Relaxed structures from a DFT study of Y on C's site in SiC (P63mc)

They can include metastable forms and reference structures, such as a clean host or a free molecule. Learned potentials proposed many of the starting structures, and made any amorphous part.

A periodic cell (C47Si48Y, charge +1), relaxed in r2SCAN:
96
Lattice="0 0 10.0772 9.2335 5.3309 0 0 10.6619 0" pbc="T T T"
Si 1.504 2.7 0.022
Si 4.581 2.685 0.021
Si 3.052 5.338 0.026
Si 6.108 5.34 0.02
Si 4.601 8.008 0.012
Si 7.669 8.023 0.021
Si 6.128 10.676 0.023
Si 9.197 10.675 0.021
Y 0.435 10.216 1.223
C 1.546 2.747 1.9
C 4.588 2.685 1.898
C 3.043 5.356 1.897
C 6.047 5.369 1.899
C 1.532 7.975 1.874
C 4.597 8.025 1.886
C 7.641 8.05 1.894
C 3.063 10.694 1.879
C 6.128 10.689 1.896
C 9.202 10.691 1.899
C 7.667 13.35 1.89
Si 3.04 1.815 2.53
Si 1.516 4.485 2.523
Si 4.552 4.46 2.525
Si 3.08 7.113 2.522
Si 6.125 7.135 2.518
Si 9.207 7.168 2.54
Si 4.611 9.79 2.522
Si 7.66 9.806 2.522
Si 6.123 12.46 2.516
Si 9.195 12.456 2.533
Si 7.533 4.48 2.631
Si 2.037 9.491 2.892
C 3.049 1.782 4.427
C 4.576 4.448 4.417
C 1.512 4.467 4.416
C 3.067 7.101 4.423
C 6.131 7.121 4.417
C 4.61 9.79 4.424
C 7.671 9.799 4.413
C 6.125 12.449 4.408
C 9.212 12.462 4.428
C 7.628 4.447 4.513
C 9.208 7.142 4.468
C 1.556 9.76 4.618
Si 1.514 2.699 5.031
Si 4.593 2.678 5.038
Si 3.051 5.333 5.048
Si 6.09 5.346 5.046
Si 9.193 5.354 5.006
Si 4.598 8.008 5.041
Si 7.665 8.031 5.025
Si 6.141 10.681 5.043
Si 9.208 10.674 5.039
Si 7.647 13.325 5.039
Si 1.539 7.952 5.094
Si 3.109 10.689 5.1
C 1.524 2.715 6.915
C 4.592 2.682 6.931
C 3.046 5.34 6.937
C 6.076 5.345 6.921
C 1.535 7.964 6.945
C 4.588 8.013 6.931
C 7.649 8.05 6.91
C 6.128 10.682 6.934
C 9.202 10.672 6.933
C 7.639 13.31 6.913
C 9.195 5.351 7.036
C 3.096 10.683 6.955
Si 1.627 0.981 7.496
Si 7.516 6.319 7.485
Si 9.199 14.088 7.473
Si 3.067 3.58 7.572
Si 6.118 3.569 7.563
Si 1.512 6.194 7.577
Si 4.558 6.242 7.576
Si 3.063 8.893 7.562
Si 6.113 8.92 7.57
Si 9.204 8.904 7.565
Si 7.663 11.544 7.571
Si 4.621 11.582 7.583
Si 9.148 5.371 8.989
C 9.198 14.172 9.33
C 1.526 0.926 9.382
C 7.608 6.262 9.396
C 3.061 8.893 9.446
C 3.052 3.568 9.46
C 6.122 3.574 9.455
C 1.509 6.207 9.462
C 4.579 6.236 9.463
C 6.129 8.907 9.458
C 9.202 8.899 9.459
C 4.596 11.575 9.47
C 7.664 11.562 9.461
Si 1.548 7.966 10.036
Si 3.069 10.668 10.056
Si 7.641 13.334 10.072

A periodic cell (C47Si48Y, charge +1, atomic moments summing to 1.1 μB), relaxed in r2SCAN:
96
Lattice="0 0 10.0772 9.2335 5.3309 0 0 10.6619 0" pbc="T T T"
Si 1.524 2.69 -0.001
Si 4.608 2.682 0.017
Si 3.075 5.334 0.021
Si 6.138 5.335 0.015
Si 4.625 7.999 0.008
Si 7.691 8.027 0.014
Si 6.157 10.676 0.023
Si 9.221 10.676 0.016
Si 7.674 13.341 0
Y 0.546 10.36 1.172
C 1.51 7.99 1.842
C 1.51 2.66 1.897
C 4.598 2.684 1.896
C 3.05 5.34 1.895
C 6.095 5.361 1.899
C 4.611 8.008 1.876
C 7.647 8.044 1.899
C 3.081 10.701 1.851
C 6.14 10.689 1.896
C 9.214 10.682 1.896
C 7.689 13.367 1.896
Si 3.061 1.794 2.528
Si 1.517 4.459 2.517
Si 4.576 4.457 2.524
Si 3.07 7.138 2.522
Si 6.124 7.132 2.519
Si 4.596 9.775 2.523
Si 7.667 9.812 2.524
Si 6.136 12.461 2.519
Si 9.216 12.458 2.525
Si 7.601 4.501 2.614
Si 9.143 7.172 2.621
Si 2.057 9.484 2.905
C 3.066 1.781 4.424
C 4.602 4.448 4.414
C 1.528 4.461 4.408
C -0.001 7.131 4.422
C 3.079 7.1 4.421
C 6.148 7.12 4.417
C 4.63 9.789 4.421
C 7.688 9.798 4.414
C 6.143 12.452 4.409
C 7.663 4.452 4.492
C 9.217 7.146 4.496
C 1.575 9.764 4.64
Si 1.539 2.703 5.035
Si 4.611 2.68 5.037
Si 3.072 5.331 5.04
Si 6.117 5.347 5.042
Si 9.219 5.35 5.036
Si 4.611 8.008 5.039
Si 7.668 8.038 5.044
Si 6.158 10.681 5.039
Si 9.227 10.675 5.036
Si 7.672 13.325 5.035
Si 1.557 7.953 5.099
Si 3.132 10.684 5.1
C 1.544 2.718 6.91
C 4.613 2.683 6.929
C 3.068 5.335 6.931
C 6.1 5.341 6.918
C 4.606 8.01 6.93
C 7.663 8.054 6.918
C 6.151 10.681 6.931
C 9.222 10.668 6.928
C 7.659 13.31 6.91
C 9.212 5.348 7.046
C 1.557 7.955 6.951
C 3.127 10.678 6.954
Si 1.667 0.986 7.485
Si 7.531 6.325 7.493
Si 9.224 14.068 7.486
Si 3.088 3.578 7.569
Si 6.141 3.566 7.561
Si 1.535 6.186 7.577
Si 4.58 6.238 7.571
Si 3.082 8.89 7.563
Si 6.128 8.921 7.572
Si 9.223 8.904 7.561
Si 7.684 11.544 7.569
Si 4.649 11.584 7.579
Si 9.184 5.37 8.961
C 1.579 0.931 9.35
C 7.643 6.263 9.405
C 3.087 8.888 9.446
C 9.228 14.174 9.352
C 3.073 3.562 9.462
C 6.15 3.571 9.454
C 1.538 6.199 9.456
C 4.607 6.226 9.46
C 6.152 8.906 9.46
C 9.226 8.899 9.454
C 4.637 11.576 9.46
C 7.691 11.565 9.462
Si 1.562 7.963 10.035
Si 3.121 10.67 10.04

A periodic cell (C47Si48Y, atomic moments summing to 0.5 μB), relaxed in r2SCAN:
96
Lattice="0 0 10.0772 9.2335 5.3309 0 0 10.6619 0" pbc="T T T"
Si 3.08 5.308 0.008
Si 6.154 5.308 0.01
Si 1.544 7.938 0
Si 4.594 7.978 0.013
Si 3.064 10.644 0.025
Si 6.119 10.649 0.009
Si 4.601 13.31 0.018
Y 9.003 6.216 1.592
C 1.55 2.719 1.898
C 4.601 2.685 1.9
C 3.106 5.349 1.885
C 0.004 5.372 1.869
C 6.171 5.352 1.901
C 1.544 7.965 1.877
C 4.603 8.002 1.895
C 7.611 8.145 1.889
C 3.121 10.673 1.895
C 6.099 10.686 1.884
C 7.655 13.231 1.878
Si 3.062 1.779 2.531
Si 1.572 4.529 2.522
Si 4.63 4.455 2.525
Si 3.073 7.112 2.512
Si 6.131 7.138 2.542
Si 1.528 9.766 2.492
Si 4.601 9.778 2.525
Si 7.639 9.905 2.523
Si 6.109 12.427 2.517
Si 9.231 12.45 2.507
Si 7.649 14.951 2.581
Si 9.211 8.163 2.97
C 3.057 1.771 4.428
C 4.605 4.44 4.418
C 1.542 4.459 4.434
C 3.075 7.098 4.403
C 6.142 7.101 4.434
C 1.545 9.753 4.428
C 4.599 9.765 4.421
C 7.661 9.802 4.435
C 6.121 12.427 4.406
C 9.218 12.445 4.404
C 9.205 7.133 4.483
C 7.645 15.062 4.473
Si 4.601 2.663 5.042
Si 1.543 7.987 5.016
Si 4.596 7.993 5.043
Si 3.059 10.644 5.043
Si 9.22 10.679 5.045
Si 7.656 13.296 5.039
Si 9.22 15.958 4.99
Si 1.56 2.675 5.097
Si 3.085 5.337 5.052
Si 6.137 5.311 5.057
Si 7.637 8.016 5.101
Si 6.114 10.669 5.056
C 4.601 2.657 6.931
C 3.077 5.316 6.937
C 6.138 5.323 6.942
C 1.551 7.957 6.89
C 4.596 7.982 6.931
C 3.062 10.652 6.936
C 6.122 10.65 6.937
C 9.219 10.656 6.929
C 7.65 13.279 6.904
C 9.217 15.965 6.915
C 1.528 2.664 6.956
C 7.667 8.002 6.957
Si 9.218 14.115 7.447
Si 7.674 6.214 7.542
Si 1.53 11.541 7.545
Si 3.076 3.546 7.575
Si 1.537 6.197 7.557
Si 4.606 6.21 7.574
Si 3.059 8.872 7.558
Si 6.117 8.883 7.569
Si 9.218 8.888 7.56
Si 4.595 11.545 7.571
Si 7.668 11.52 7.563
Si 6.143 14.2 7.56
C 9.222 13.971 9.296
C 1.551 6.176 9.445
C 7.694 6.203 9.432
C 9.217 8.891 9.448
C 7.66 11.501 9.449
C 3.07 3.53 9.463
C 4.617 6.202 9.464
C 3.058 8.869 9.456
C 6.113 8.876 9.45
C 1.508 11.521 9.453
C 4.592 11.541 9.457
C 6.149 14.195 9.459
Si 9.232 15.714 9.639
Si 1.514 2.67 10.074
Si 7.662 8.04 10.05
Si 9.223 10.666 10.075
Si 7.663 13.263 10.074

A periodic cell (C47Si48Y, atomic moments summing to 0.5 μB), relaxed in r2SCAN:
96
Lattice="0 0 10.0772 9.2335 5.3309 0 0 10.6619 0" pbc="T T T"
Si 1.523 2.697 0.038
Si 4.599 2.682 0.035
Si 3.071 5.337 0.042
Si 6.126 5.337 0.034
Si 4.63 7.998 0.02
Si 7.685 8.027 0.034
Si 6.144 10.673 0.041
Si 9.214 10.675 0.034
Si 7.665 13.335 0.019
Y 0.52 10.209 1.311
C 1.559 2.75 1.916
C 4.603 2.686 1.913
C 3.06 5.367 1.913
C 6.08 5.357 1.913
C 1.516 7.963 1.853
C 4.648 8.002 1.877
C 7.668 8.046 1.91
C 3.063 10.717 1.87
C 6.127 10.68 1.913
C 9.214 10.686 1.912
C 7.672 13.333 1.91
Si 3.055 1.812 2.535
Si 1.534 4.491 2.535
Si 4.571 4.464 2.535
Si 6.153 7.125 2.522
Si 3.107 7.152 2.549
Si 4.593 9.759 2.547
Si 7.666 9.804 2.531
Si 6.131 12.449 2.531
Si 9.209 12.451 2.538
Si 7.571 4.466 2.631
Si 9.225 7.166 2.558
Si 2.232 9.376 2.922
C 3.062 1.786 4.435
C 4.594 4.445 4.427
C 1.526 4.468 4.429
C 6.152 7.118 4.425
C 4.634 9.792 4.449
C 7.686 9.8 4.424
C 6.139 12.448 4.425
C 9.225 12.462 4.437
C 7.638 4.443 4.519
C 3.084 7.089 4.452
C 9.222 7.153 4.482
C 1.553 9.77 4.582
Si 1.529 2.701 5.046
Si 4.606 2.678 5.05
Si 9.202 5.358 5.005
Si 7.681 8.034 5.041
Si 3.068 5.326 5.064
Si 6.108 5.342 5.057
Si 1.549 7.96 5.104
Si 4.615 8.005 5.056
Si 3.114 10.688 5.104
Si 6.158 10.681 5.058
Si 9.223 10.676 5.05
Si 7.661 13.328 5.055
C 1.539 2.711 6.93
C 4.606 2.68 6.943
C 6.091 5.341 6.931
C 4.604 8.009 6.946
C 7.665 8.051 6.921
C 6.146 10.682 6.948
C 9.215 10.669 6.943
C 7.656 13.31 6.931
C 3.062 5.331 6.95
C 1.547 7.967 6.96
C 3.104 10.679 6.965
C 9.207 5.35 7.06
Si 1.634 0.975 7.52
Si 7.534 6.319 7.501
Si 9.215 14.095 7.503
Si 3.081 3.575 7.59
Si 6.135 3.567 7.574
Si 1.528 6.191 7.585
Si 4.576 6.237 7.589
Si 3.078 8.891 7.575
Si 6.13 8.918 7.583
Si 9.22 8.901 7.576
Si 7.679 11.546 7.59
Si 4.635 11.581 7.592
Si 9.16 5.38 9.049
C 1.551 0.927 9.404
C 7.609 6.276 9.404
C 9.223 14.173 9.367
C 3.069 3.565 9.477
C 6.143 3.569 9.468
C 1.531 6.196 9.464
C 4.597 6.227 9.472
C 3.08 8.888 9.463
C 6.15 8.91 9.466
C 9.222 8.899 9.471
C 4.619 11.574 9.475
C 7.682 11.564 9.479
Si 1.559 7.953 10.047
Si 3.093 10.672 10.07

A periodic cell (C47Si48Y, charge -1), relaxed in r2SCAN:
96
Lattice="0 0 10.0772 9.2335 5.3309 0 0 10.6619 0" pbc="T T T"
Si 1.514 2.657 0.035
Si 4.591 2.655 0.03
Si 3.044 5.304 0.025
Si 6.077 5.333 0.006
Si 4.62 7.977 0.003
Si 7.64 8.028 0.008
Si 3.06 10.64 0.014
Si 9.205 10.647 0.025
Si 6.129 10.671 0.027
Si 7.675 13.336 0.025
Y 0.655 9.989 1.639
C 1.565 2.702 1.905
C 3.067 5.284 1.9
C 6.049 5.332 1.888
C 1.603 7.828 1.882
C 4.691 7.948 1.85
C 7.677 8.006 1.886
C 9.221 10.634 1.906
C 3.112 10.666 1.891
C 6.162 10.658 1.902
C 4.622 13.301 1.911
C 7.712 13.319 1.913
Si 1.534 4.432 2.533
Si 4.573 4.408 2.523
Si 3.177 7.036 2.549
Si 0.012 7.061 2.541
Si 6.174 7.086 2.505
Si 9.226 7.085 2.48
Si 7.681 9.758 2.519
Si 3.064 12.418 2.531
Si 6.163 12.427 2.534
Si 7.535 4.473 2.583
Si 4.659 9.711 2.552
Si 2.474 9.198 2.983
C 1.521 4.427 4.431
C 4.588 4.411 4.415
C 6.153 7.085 4.409
C 9.218 7.117 4.428
C 7.686 9.769 4.412
C 3.061 12.421 4.435
C 6.147 12.422 4.431
C 9.218 12.422 4.44
C 7.627 4.412 4.481
C 3.085 7.046 4.464
C 1.536 9.733 4.48
C 4.648 9.77 4.465
Si 1.511 2.651 5.047
Si 6.107 5.306 5.045
Si 9.194 5.33 4.995
Si 7.69 7.996 5.02
Si 4.606 13.309 5.048
Si 3.063 5.282 5.071
Si 1.525 7.934 5.108
Si 4.622 7.972 5.055
Si 9.219 10.64 5.051
Si 3.093 10.666 5.1
Si 6.169 10.66 5.069
Si 7.667 13.315 5.066
C 1.521 2.65 6.943
C 6.089 5.311 6.91
C 9.197 5.326 6.919
C 4.606 7.981 6.941
C 7.666 8.021 6.894
C 9.208 10.647 6.941
C 4.598 13.312 6.94
C 3.049 5.296 6.95
C 1.524 7.967 6.969
C 3.067 10.648 6.964
C 6.145 10.666 6.953
C 7.678 13.312 6.955
Si 7.601 6.249 7.456
Si 1.518 0.876 7.558
Si 3.059 3.53 7.585
Si 6.134 3.545 7.57
Si 1.517 6.181 7.579
Si 4.575 6.203 7.572
Si 3.071 8.864 7.572
Si 6.137 8.89 7.568
Si 9.211 8.869 7.565
Si 4.607 11.546 7.587
Si 7.68 11.542 7.592
Si 9.215 14.206 7.566
C 7.46 6.336 9.293
C 1.491 0.876 9.458
C 3.055 3.533 9.47
C 6.131 3.554 9.468
C 1.508 6.179 9.456
C 4.55 6.206 9.453
C 3.073 8.863 9.46
C 6.125 8.919 9.451
C 9.206 8.871 9.462
C 4.59 11.552 9.47
C 7.678 11.555 9.48
C 9.213 14.229 9.453
Si 8.962 5.503 9.743
Si 1.552 7.941 10.067

A periodic cell (C47Si48Y, atomic moments summing to 0.3 μB), relaxed in r2SCAN:
96
Lattice="0 0 10.0772 9.2335 5.3309 0 0 10.6619 0" pbc="T T T"
Si 1.525 2.688 0.018
Si 4.604 2.68 0.018
Si 3.076 5.333 0.022
Si 6.137 5.335 0.02
Si 4.625 8.006 0.012
Si 7.696 8.018 0.023
Si 6.149 10.672 0.02
Si 9.222 10.672 0.018
Y 0.341 10.22 1.138
C 1.569 2.743 1.9
C 4.609 2.688 1.897
C 3.06 5.361 1.895
C 6.066 5.37 1.903
C 1.554 8.003 1.887
C 4.614 8.033 1.893
C 7.666 8.048 1.898
C 3.075 10.683 1.901
C 6.152 10.695 1.895
C 9.222 10.694 1.897
C 7.699 13.367 1.884
Si 0.004 1.806 2.538
Si 3.063 1.812 2.532
Si 1.535 4.483 2.522
Si 4.572 4.464 2.526
Si 3.093 7.122 2.518
Si 6.145 7.139 2.521
Si 4.631 9.8 2.52
Si 7.685 9.805 2.523
Si 6.151 12.471 2.513
Si 9.226 12.464 2.532
Si 7.557 4.496 2.658
Si 1.845 9.625 2.887
C 3.073 1.784 4.43
C 4.602 4.448 4.417
C 1.535 4.469 4.415
C 0.005 7.134 4.427
C 3.095 7.104 4.416
C 6.156 7.121 4.418
C 4.63 9.789 4.419
C 7.694 9.801 4.413
C 6.149 12.452 4.403
C 7.655 4.449 4.529
C 9.23 7.141 4.47
C 1.6 9.754 4.663
Si 1.536 2.699 5.032
Si 4.616 2.68 5.04
Si 3.078 5.334 5.047
Si 9.231 5.356 5.035
Si 4.624 8.006 5.042
Si 7.688 8.031 5.027
Si 6.163 10.681 5.04
Si 9.231 10.677 5.041
Si 7.672 13.324 5.043
Si 6.115 5.348 5.054
Si 1.572 7.949 5.093
Si 3.138 10.69 5.106
C 1.544 2.717 6.912
C 4.615 2.678 6.932
C 3.072 5.334 6.935
C 6.098 5.345 6.925
C 1.571 7.94 6.94
C 4.608 8.009 6.93
C 7.664 8.054 6.909
C 6.147 10.68 6.932
C 9.224 10.667 6.933
C 7.656 13.299 6.908
C 9.217 5.348 7.025
C 3.125 10.676 6.96
Si 9.23 14.063 7.447
Si 1.655 0.982 7.483
Si 7.538 6.325 7.486
Si 3.09 3.578 7.567
Si 6.148 3.567 7.561
Si 1.54 6.184 7.577
Si 4.582 6.24 7.573
Si 3.086 8.886 7.564
Si 6.131 8.92 7.565
Si 9.226 8.898 7.563
Si 7.684 11.541 7.564
Si 4.644 11.579 7.587
Si 9.17 5.351 8.922
C 9.231 14.142 9.293
C 1.548 0.918 9.372
C 7.643 6.256 9.399
C 3.086 8.884 9.448
C 3.076 3.563 9.458
C 6.148 3.568 9.452
C 1.538 6.198 9.462
C 4.606 6.232 9.464
C 6.152 8.903 9.457
C 9.226 8.896 9.458
C 4.614 11.568 9.476
C 7.686 11.555 9.457
Si 1.571 7.964 10.041
Si 3.078 10.656 10.069
Si 7.671 13.329 10.056

A periodic cell (C91Si92Y, charge -1), relaxed in r2SCAN:
184
Lattice="1.5389 7.9964 10.0772 10.7724 7.9964 0 -9.2335 10.6619 0" pbc="T T T"
Si -1.546 2.675 0.001
Si 1.55 2.678 0.003
Si -3.08 5.332 0.004
Si 0 5.326 0.005
Si 3.079 5.334 0.003
Si -3.07 10.662 0
Si 0.002 10.662 -0.001
Si 6.16 10.659 0.001
Si -4.618 13.324 0.005
Si -1.545 13.325 0.005
Si 4.628 13.326 0.009
C -4.535 7.955 1.841
C 7.642 8.041 1.825
C -6.104 10.704 1.829
C -3.164 15.949 1.841
C 1.55 2.69 1.887
C -0.004 5.33 1.889
C 3.057 5.338 1.887
C -1.516 7.993 1.883
C 1.537 7.996 1.882
C 4.592 7.993 1.881
C -3.049 10.65 1.881
C 0.011 10.655 1.883
C 3.086 10.657 1.882
C 6.161 10.653 1.887
C 9.228 10.677 1.885
C -4.627 13.308 1.892
C -1.557 13.312 1.889
C 1.541 13.288 1.876
C 4.638 13.312 1.892
C 7.703 13.316 1.887
C -0.012 15.9 1.867
C 3.093 15.901 1.872
Y 1.534 17.758 2.099
Si -1.538 4.432 2.517
Si 1.532 4.443 2.518
Si -3.044 7.089 2.498
Si 0.008 7.105 2.513
Si 3.069 7.108 2.511
Si 6.12 7.064 2.513
Si -4.579 9.731 2.518
Si -1.524 9.768 2.511
Si 1.546 9.771 2.509
Si 4.623 9.762 2.51
Si 7.711 9.773 2.508
Si 10.778 9.763 2.546
Si -6.174 12.435 2.512
Si -3.085 12.42 2.515
Si -0.017 12.43 2.51
Si 3.099 12.428 2.512
Si 6.167 12.425 2.514
Si 1.54 15.012 2.539
Si -4.655 15.084 2.501
Si -1.609 15.108 2.539
Si 4.688 15.107 2.54
Si -0.842 17.33 2.821
Si 3.923 17.331 2.828
C 1.541 4.455 4.414
C -0.001 7.107 4.405
C 3.073 7.11 4.405
C -4.585 9.783 4.428
C -1.528 9.772 4.405
C 1.544 9.773 4.4
C 4.617 9.775 4.405
C 7.705 9.773 4.411
C -6.166 12.438 4.415
C -3.08 12.433 4.414
C -0.001 12.44 4.404
C 3.079 12.442 4.404
C 6.161 12.431 4.412
C 9.23 12.449 4.413
C -4.628 15.101 4.405
C -1.551 15.078 4.44
C 1.54 15.094 4.427
C 4.63 15.075 4.439
C 7.697 15.101 4.396
C -3.104 17.778 4.421
C -0.009 17.755 4.429
C 3.091 17.755 4.435
C 1.541 20.508 4.476
Si 0 5.333 5.033
Si -1.543 7.992 5.018
Si 1.536 7.995 5.02
Si 4.605 8.001 5.034
Si -3.058 10.666 5.047
Si 0.007 10.666 5.018
Si 3.079 10.668 5.018
Si 6.16 10.658 5.029
Si -4.621 13.326 5.03
Si -1.544 13.311 5.049
Si 1.539 13.312 5.043
Si 4.624 13.308 5.049
Si 7.695 13.331 5.032
Si -6.157 15.999 5.033
Si -3.09 15.991 5.037
Si 6.165 15.993 5.036
Si 1.541 18.713 5.01
Si 9.237 10.684 5.053
Si -0.005 15.961 5.078
Si 3.087 15.96 5.081
Si -1.562 18.677 5.067
Si 4.644 18.676 5.073
Si 3.076 21.348 5.055
C 1.538 8.006 6.904
C -3.067 10.668 6.933
C 0.003 10.678 6.896
C 3.079 10.679 6.896
C 6.155 10.661 6.919
C -4.615 13.328 6.922
C -1.536 13.32 6.934
C 1.54 13.324 6.929
C 4.616 13.32 6.934
C 7.69 13.328 6.923
C 10.772 13.333 6.925
C -6.154 15.999 6.926
C -3.079 15.994 6.926
C 0.003 15.983 6.946
C 3.079 15.982 6.949
C 6.157 15.995 6.921
C 9.222 15.989 6.899
C -4.612 18.661 6.912
C -1.538 18.663 6.936
C 1.543 18.651 6.911
C 4.625 18.662 6.944
C -0.008 21.331 6.937
C 3.091 21.332 6.941
Si -0.021 8.905 7.499
Si 3.095 8.908 7.505
Si 9.229 14.218 7.548
Si -1.532 11.55 7.564
Si 1.541 11.547 7.551
Si 4.618 11.548 7.558
Si 7.689 11.55 7.561
Si -3.076 14.213 7.553
Si 0 14.205 7.569
Si 3.079 14.204 7.57
Si 6.152 14.219 7.554
Si -7.694 16.891 7.555
Si -4.616 16.887 7.553
Si -1.54 16.882 7.557
Si 1.541 16.881 7.563
Si 4.623 16.879 7.561
Si 7.694 16.885 7.551
Si -3.079 19.552 7.558
Si 0.005 19.552 7.555
Si 3.079 19.551 7.556
Si 6.167 19.552 7.566
Si 1.54 22.214 7.555
Si 4.624 22.217 7.561
C 3.132 8.939 9.361
C 1.54 11.55 9.447
C -3.077 14.212 9.44
C 6.146 14.224 9.439
C 9.224 14.216 9.445
C -4.607 16.883 9.449
C -1.528 16.885 9.441
C 4.616 16.882 9.449
C 7.685 16.884 9.438
C 10.717 16.933 9.355
C -3.067 19.548 9.443
C 0.007 19.546 9.447
C 3.079 19.544 9.448
C -1.542 22.206 9.446
C 1.54 22.207 9.448
C -1.541 11.559 9.454
C 4.624 11.559 9.451
C 0.001 14.213 9.457
C 3.075 14.213 9.457
C 1.542 16.883 9.452
C 6.159 19.549 9.455
C 4.623 22.209 9.453
C 3.078 24.897 9.457
Si 1.537 8.152 9.894
Si 9.232 16.005 10.045
Si -4.616 18.672 10.05
Si 7.667 13.318 10.065
Si -3.053 15.984 10.063
Si 0.004 15.992 10.076
Si 3.079 15.992 10.075
Si 6.154 15.993 10.076
Si 4.621 18.657 10.074
Si 3.08 21.321 10.067
Si 1.525 23.981 10.054
Si 4.632 23.983 10.058

A periodic cell (C91Si92Y, charge +1), relaxed in r2SCAN:
184
Lattice="1.5389 7.9964 10.0772 10.7724 7.9964 0 -9.2335 10.6619 0" pbc="T T T"
Si -1.527 2.663 0.016
Si 1.534 2.675 0.011
Si -3.074 5.33 0.011
Si -0.002 5.328 0.018
Si 3.081 5.333 0.018
Si 6.149 5.328 0.002
Si -4.603 7.988 0.005
Si -1.538 7.994 0.015
Si 1.535 7.993 0.016
Si 4.61 7.996 0.016
Si 7.676 7.981 0.008
Si -3.079 10.659 0.014
Si -0.002 10.663 0.017
Si 3.079 10.665 0.017
Si 6.166 10.661 0.015
Si -4.622 13.327 0.012
Si -1.547 13.324 0.01
Si 1.537 13.329 0.011
Si 4.633 13.321 0.017
Y 1.895 18.193 1.137
C 1.58 2.716 1.889
C -0.001 5.332 1.901
C 3.095 5.355 1.901
C -4.616 8 1.892
C -1.542 8 1.903
C 1.529 8.002 1.903
C 4.591 8.008 1.9
C 7.617 8.012 1.888
C -6.161 10.655 1.895
C -3.072 10.668 1.898
C 0.003 10.673 1.904
C 3.074 10.671 1.903
C 6.156 10.668 1.897
C 9.22 10.672 1.889
C -4.613 13.323 1.895
C -1.538 13.338 1.893
C 1.544 13.348 1.896
C 4.623 13.324 1.899
C 7.69 13.336 1.892
C -3.073 15.998 1.884
C 0.019 16.017 1.87
C 3.104 15.994 1.894
Si -1.548 4.432 2.513
Si 1.556 4.454 2.513
Si -3.081 7.106 2.518
Si -0.004 7.108 2.519
Si 3.07 7.121 2.519
Si 6.125 7.113 2.516
Si -4.6 9.774 2.523
Si -1.536 9.779 2.521
Si 1.537 9.778 2.522
Si 4.618 9.783 2.519
Si 7.693 9.779 2.523
Si 10.799 9.759 2.534
Si -3.072 12.446 2.525
Si 6.16 12.438 2.526
Si -6.161 12.451 2.533
Si 0.001 12.457 2.52
Si 3.079 12.45 2.523
Si -4.606 15.103 2.512
Si -1.522 15.124 2.511
Si 1.543 15.122 2.542
Si 4.63 15.094 2.525
Si -0.12 17.81 2.65
Si 3.352 17.636 2.891
C 1.545 4.434 4.406
C -0.002 7.106 4.427
C 3.073 7.11 4.428
C -4.606 9.775 4.427
C -1.535 9.776 4.414
C 1.54 9.776 4.429
C 4.62 9.777 4.412
C 7.697 9.764 4.422
C -6.152 12.423 4.433
C -3.07 12.439 4.42
C 6.156 12.433 4.42
C 9.223 12.426 4.402
C 0.005 12.454 4.411
C 3.078 12.451 4.413
C -4.601 15.094 4.401
C -1.527 15.109 4.41
C 1.548 15.121 4.44
C 4.62 15.094 4.428
C 7.685 15.097 4.409
C -3.077 17.768 4.409
C -0.027 17.761 4.516
C 1.545 20.436 4.454
C 3.142 17.733 4.66
Si -0.013 5.305 4.996
Si -1.559 7.992 5.009
Si 1.535 7.999 5.015
Si 4.63 7.997 5.011
Si -3.069 10.666 5.045
Si -0.003 10.683 5.012
Si 3.087 10.68 5.014
Si 6.164 10.658 5.039
Si 9.238 10.652 5.043
Si -4.61 13.322 5.04
Si -1.536 13.337 5.038
Si 1.542 13.336 5.046
Si 4.623 13.321 5.047
Si 7.693 13.319 5.034
Si -6.138 15.973 4.997
Si -3.069 15.992 5.028
Si 6.154 15.99 5.047
Si 3.075 21.315 5.046
Si 3.096 15.945 5.138
Si -0.005 15.991 5.076
Si -1.554 18.659 5.076
Si 1.538 18.66 5.074
Si 4.669 18.669 5.139
C -3.075 10.665 6.937
C -0.011 10.703 6.896
C 3.089 10.701 6.896
C 6.158 10.661 6.932
C -4.604 13.319 6.933
C -1.537 13.339 6.93
C 1.541 13.328 6.937
C 4.619 13.332 6.936
C 7.689 13.324 6.925
C 10.738 13.29 6.872
C -6.118 15.958 6.873
C -3.068 15.991 6.919
C 6.144 15.994 6.936
C 9.186 15.981 6.891
C -4.583 18.65 6.894
C -0.01 21.313 6.936
C 3.084 21.318 6.938
C 1.529 8 6.996
C 0.004 15.986 6.957
C 3.077 15.968 6.997
C -1.541 18.658 6.958
C 1.539 18.658 6.967
C 4.64 18.669 6.998
Si -7.695 16.707 7.426
Si -0.161 8.973 7.468
Si 3.211 8.966 7.468
Si 9.221 14.205 7.543
Si -4.601 16.872 7.531
Si 7.695 11.547 7.566
Si -1.552 11.575 7.566
Si 1.541 11.561 7.559
Si 4.636 11.569 7.565
Si -3.074 14.22 7.561
Si 0.003 14.216 7.577
Si 3.08 14.201 7.597
Si 6.155 14.218 7.567
Si -1.535 16.878 7.573
Si 1.538 16.879 7.591
Si 4.615 16.879 7.595
Si 7.664 16.887 7.566
Si 0 19.543 7.582
Si 3.079 19.545 7.589
Si -3.059 19.553 7.571
Si 6.171 19.551 7.597
Si 1.529 22.182 7.554
Si 4.63 22.183 7.554
Si 1.492 8 8.909
C 3.077 24.79 9.272
C 3.094 8.897 9.353
C 9.23 14.213 9.437
C -4.6 16.868 9.424
C 10.727 16.889 9.377
C 1.534 22.203 9.449
C -1.529 11.548 9.456
C 1.539 11.544 9.452
C 4.616 11.551 9.456
C -3.073 14.214 9.455
C 0.002 14.212 9.466
C 3.077 14.205 9.48
C 6.155 14.218 9.458
C -1.538 16.879 9.465
C 1.536 16.881 9.479
C 4.614 16.881 9.479
C 7.689 16.88 9.458
C -3.088 19.543 9.466
C -0.006 19.546 9.472
C 6.168 19.547 9.48
C 3.077 19.551 9.479
C -1.545 22.21 9.459
C 4.627 22.194 9.453
Si 1.519 23.972 10.045
Si 4.662 23.954 10.038
Si -4.611 18.631 10.063
